Relaxed structures: R-3m B(11-20) on F-43m ZnSe(110)

2 cells of B(11-20) on 3 of ZnSe(110), with [2-201] along [1-1-2]; the film is strained by −0.1% and −4.3% in the plane and +0.2% along its normal. The learned potential PET-MAD placed the film on the substrate, for up to three pairs of terminations. DFT then relaxed up to 6 Å on each side of the interface, with the rest of the substrate held and the rest of the film rigid, and the same atoms of each slab alone.

The strained slab of R-3m B(11-20) alone (B168), relaxed in r2SCAN+rVV10:
168
Lattice="3.9914 5.6447 0 -7.9828 5.6447 0 0 0 30.72" pbc="T T F"
B -2.243 1.704 6.664
B -6.235 4.527 6.664
B 0.108 7.414 6.664
B -3.883 10.236 6.664
B -2.975 3.009 7.21
B -6.966 5.831 7.21
B 0.84 6.11 7.21
B -3.151 8.932 7.21
B 3.532 5.464 8.02
B 2.316 6.477 8.021
B -0.46 8.286 8.02
B -1.675 9.299 8.021
B -1.467 2.639 8.059
B -5.458 5.462 8.059
B -0.668 6.479 8.058
B -4.66 9.301 8.058
B -3.013 3.147 8.864
B -0.011 3.141 8.947
B 1.867 3.155 8.948
B -7.005 5.969 8.864
B -4.002 5.963 8.947
B -2.124 5.978 8.948
B 0.878 5.972 8.864
B -3.114 8.794 8.864
B -2.177 1.734 9.462
B -6.168 4.556 9.462
B 0.041 7.385 9.461
B -3.95 10.207 9.461
B 0.905 1.783 9.573
B 0.952 4.514 9.572
B -3.087 4.605 9.573
B -3.04 7.336 9.572
B -0.524 2.31 10.449
B -0.445 4.039 10.444
B 2.38 3.986 10.449
B -4.515 5.133 10.449
B -1.691 5.081 10.446
B -1.611 6.809 10.449
B -4.436 6.862 10.444
B -5.683 7.903 10.446
B 0.902 1.752 11.314
B 0.954 4.544 11.313
B -3.089 4.574 11.314
B -3.038 7.367 11.313
B -2.181 1.729 11.457
B -6.172 4.551 11.457
B 0.044 7.39 11.457
B -3.948 10.213 11.457
B 1.825 3.144 11.903
B 0.031 3.155 11.9
B -3.96 5.978 11.9
B -2.167 5.966 11.903
B -3.036 3.13 12.044
B -7.028 5.952 12.044
B 0.899 5.987 12.044
B -3.093 8.809 12.044
B -1.601 2.587 12.904
B -5.593 5.409 12.904
B 3.55 5.458 12.905
B -0.534 6.536 12.904
B 2.292 6.488 12.905
B -0.441 8.28 12.905
B -1.699 9.31 12.905
B -4.526 9.359 12.904
B -3.037 3.13 13.766
B -7.029 5.952 13.766
B 0.899 5.986 13.768
B -3.093 8.809 13.768
B 1.825 3.141 13.908
B 0.029 3.155 13.909
B -3.962 5.978 13.909
B -2.167 5.963 13.908
B -2.167 1.733 14.357
B -6.158 4.555 14.357
B 0.031 7.389 14.354
B -3.96 10.211 14.354
B 0.899 1.753 14.498
B 0.955 4.541 14.498
B -3.093 4.575 14.498
B -3.036 7.363 14.498
B -0.534 2.303 15.358
B -0.441 4.047 15.36
B 2.39 3.998 15.358
B -4.526 5.125 15.358
B -1.699 5.077 15.359
B -1.601 6.82 15.358
B -4.432 6.869 15.36
B -5.691 7.899 15.359
B 0.899 1.753 16.222
B 0.954 4.541 16.22
B -3.093 4.575 16.222
B -3.037 7.363 16.22
B -2.167 1.73 16.362
B -6.158 4.552 16.362
B 0.029 7.389 16.363
B -3.962 10.211 16.363
B 1.825 3.144 16.811
B 0.031 3.155 16.808
B -3.96 5.978 16.808
B -2.167 5.966 16.811
B -3.036 3.13 16.952
B -7.028 5.952 16.952
B 0.899 5.987 16.952
B -3.093 8.809 16.952
B -1.601 2.587 17.812
B -5.593 5.409 17.812
B 3.55 5.458 17.814
B -0.534 6.536 17.812
B 2.292 6.488 17.813
B -0.441 8.28 17.814
B -1.699 9.31 17.813
B -4.526 9.359 17.812
B -3.037 3.13 18.674
B -7.029 5.952 18.674
B 0.899 5.986 18.676
B -3.093 8.809 18.676
B 1.825 3.141 18.816
B 0.029 3.155 18.817
B -3.962 5.978 18.817
B -2.167 5.963 18.816
B -2.167 1.733 19.265
B -6.158 4.555 19.265
B 0.031 7.389 19.262
B -3.96 10.211 19.262
B 0.907 1.755 19.398
B 0.946 4.538 19.396
B -3.084 4.577 19.398
B -3.046 7.361 19.396
B -0.526 2.3 20.256
B -0.447 4.031 20.255
B 2.382 3.997 20.254
B -4.518 5.123 20.256
B -1.694 5.089 20.255
B -1.61 6.819 20.254
B -4.438 6.853 20.255
B -5.686 7.912 20.255
B 0.913 1.799 21.131
B 0.94 4.495 21.128
B -3.078 4.622 21.131
B -3.051 7.317 21.128
B -2.168 1.726 21.224
B -6.159 4.548 21.224
B 0.034 7.394 21.223
B -3.957 10.217 21.223
B -3.003 3.139 21.782
B -0.025 3.139 21.762
B 1.876 3.159 21.761
B -6.995 5.962 21.782
B -4.016 5.961 21.762
B -2.115 5.981 21.761
B 0.869 5.976 21.78
B -3.123 8.798 21.78
B -1.458 2.628 22.633
B -5.449 5.45 22.633
B -0.679 6.49 22.627
B -4.67 9.313 22.627
B 3.536 5.464 22.651
B 2.311 6.473 22.652
B -0.455 8.287 22.651
B -1.68 9.296 22.652
B -2.981 3.018 23.458
B -6.972 5.84 23.458
B 0.843 6.098 23.453
B -3.149 8.921 23.453
B -2.233 1.702 24
B -6.224 4.524 24
B 0.096 7.411 24.003
B -3.895 10.234 24.003
